Relaxed crystal structures

CaYP2 (R-3m), relaxed in r2SCAN:
{"group": "R-3m", "cell": {"a": 4.053, "c": 20.177}, "sites": [["Ca", "3a", 0, 0, 0], ["Y", "3b", 0, 0, 0.5], ["P", "6c", 0, 0, 0.2453]]}

CaP (Fm-3m), relaxed in r2SCAN:
{"group": "Fm-3m", "cell": {"a": 5.856}, "sites": [["Ca", "4a", 0, 0, 0], ["P", "4b", 0.5, 0.5, 0.5]]}

CaTh3P4 (Pm-3m), relaxed in r2SCAN:
{"group": "Pm-3m", "cell": {"a": 5.866}, "sites": [["Ca", "1a", 0, 0, 0], ["Th", "3c", 0, 0.5, 0.5], ["P", "1b", 0.5, 0.5, 0.5], ["P", "3d", 0.5, 0, 0]]}

CaTh4P5 (I4/m), relaxed in r2SCAN:
{"group": "I4/m", "cell": {"a": 9.282, "c": 5.862}, "sites": [["Ca", "2a", 0, 0, 0], ["Th", "8h", 0.2013, 0.3983, 0], ["P", "2b", 0, 0, 0.5], ["P", "8h", 0.3015, 0.0996, 0]]}

Ba5CaP3 (P31m), relaxed in r2SCAN:
{"group": "P31m", "cell": {"a": 7.918, "c": 8.066}, "sites": [["Ca", "1a", 0, 0, 0.671], ["Ba", "2b", "1/3", "2/3", 0.7249], ["Ba", "3c", 0.6644, 0, 0.2947], ["P", "3c", 0.3253, 0, 0.5106]]}

CaZr4P5 (R-3m), relaxed in r2SCAN:
{"group": "R-3m", "cell": {"a": 3.783, "c": 47.278}, "sites": [["Ca", "3a", 0, 0, 0], ["Zr", "6c", 0, 0, 0.1991], ["Zr", "6c", 0, 0, 0.4039], ["P", "6c", 0, 0, 0.1027], ["P", "6c", 0, 0, 0.2945], ["P", "3b", 0, 0, 0.5]]}

Ca2Th3P4 (R-3m), relaxed in r2SCAN:
{"group": "R-3m", "cell": {"a": 4.142, "c": 50.687}, "sites": [["Th", "3a", 0, 0, 0], ["Th", "6c", 0, 0, 0.4001], ["Ca", "6c", 0, 0, 0.2018], ["P", "6c", 0, 0, 0.1004], ["P", "6c", 0, 0, 0.2997]]}

Ca2YP2 (P-3m1), relaxed in r2SCAN:
{"group": "P-3m1", "cell": {"a": 4.118, "c": 10.151}, "sites": [["Y", "1a", 0, 0, 0], ["P", "2d", "1/3", "2/3", 0.16], ["Ca", "2d", "1/3", "2/3", 0.6959]]}

CaTh3P3 (Pm-3m), relaxed in r2SCAN:
{"group": "Pm-3m", "cell": {"a": 5.77}, "sites": [["Ca", "1a", 0, 0, 0], ["Th", "3c", 0, 0.5, 0.5], ["P", "3d", 0.5, 0, 0]]}

Th4P3 (Pm-3m), relaxed in r2SCAN:
{"group": "Pm-3m", "cell": {"a": 5.795}, "sites": [["Th", "1a", 0, 0, 0], ["Th", "3c", 0, 0.5, 0.5], ["P", "3d", 0.5, 0, 0]]}

Ca2Th4P5 (P-3m1), relaxed in r2SCAN:
{"group": "P-3m1", "cell": {"a": 4.148, "c": 20.247}, "sites": [["P", "1a", 0, 0, 0], ["Th", "2d", "1/3", "2/3", 0.0839], ["P", "2d", "1/3", "2/3", 0.8326], ["Th", "2c", 0, 0, 0.2499], ["P", "2d", "1/3", "2/3", 0.3341], ["Ca", "2d", "1/3", "2/3", 0.588]]}

Ca2Th4P5 (P-3m1), relaxed in PBEsol:
{"group": "P-3m1", "cell": {"a": 4.098, "c": 20.022}, "sites": [["P", "1a", 0, 0, 0], ["Th", "2d", "1/3", "2/3", 0.084], ["P", "2d", "1/3", "2/3", 0.8324], ["Th", "2c", 0, 0, 0.2503], ["P", "2d", "1/3", "2/3", 0.3348], ["Ca", "2d", "1/3", "2/3", 0.5881]]}

Ca2Th4P5 (I4/mmm), relaxed in r2SCAN:
{"group": "I4/mmm", "cell": {"a": 4.179, "c": 62.833}, "sites": [["Ca", "4c", 0, 0.5, 0], ["Ca", "4e", 0, 0, 0.0441], ["P", "4e", 0, 0, 0.0875], ["Th", "4e", 0, 0, 0.1339], ["P", "4e", 0, 0, 0.1803], ["Th", "4e", 0, 0, 0.2269], ["P", "4e", 0, 0, 0.2735], ["Th", "4e", 0, 0, 0.32], ["P", "4e", 0, 0, 0.3667], ["Th", "4e", 0, 0, 0.4127], ["P", "4e", 0, 0, 0.4659]]}

Ca2Th4P5 (R-3m), relaxed in r2SCAN:
{"group": "R-3m", "cell": {"a": 4.146, "c": 61.064}, "sites": [["P", "3a", 0, 0, 0], ["Th", "6c", 0, 0, 0.3612], ["P", "6c", 0, 0, 0.2777], ["Th", "6c", 0, 0, 0.083], ["P", "6c", 0, 0, 0.4442], ["Ca", "6c", 0, 0, 0.1965]]}
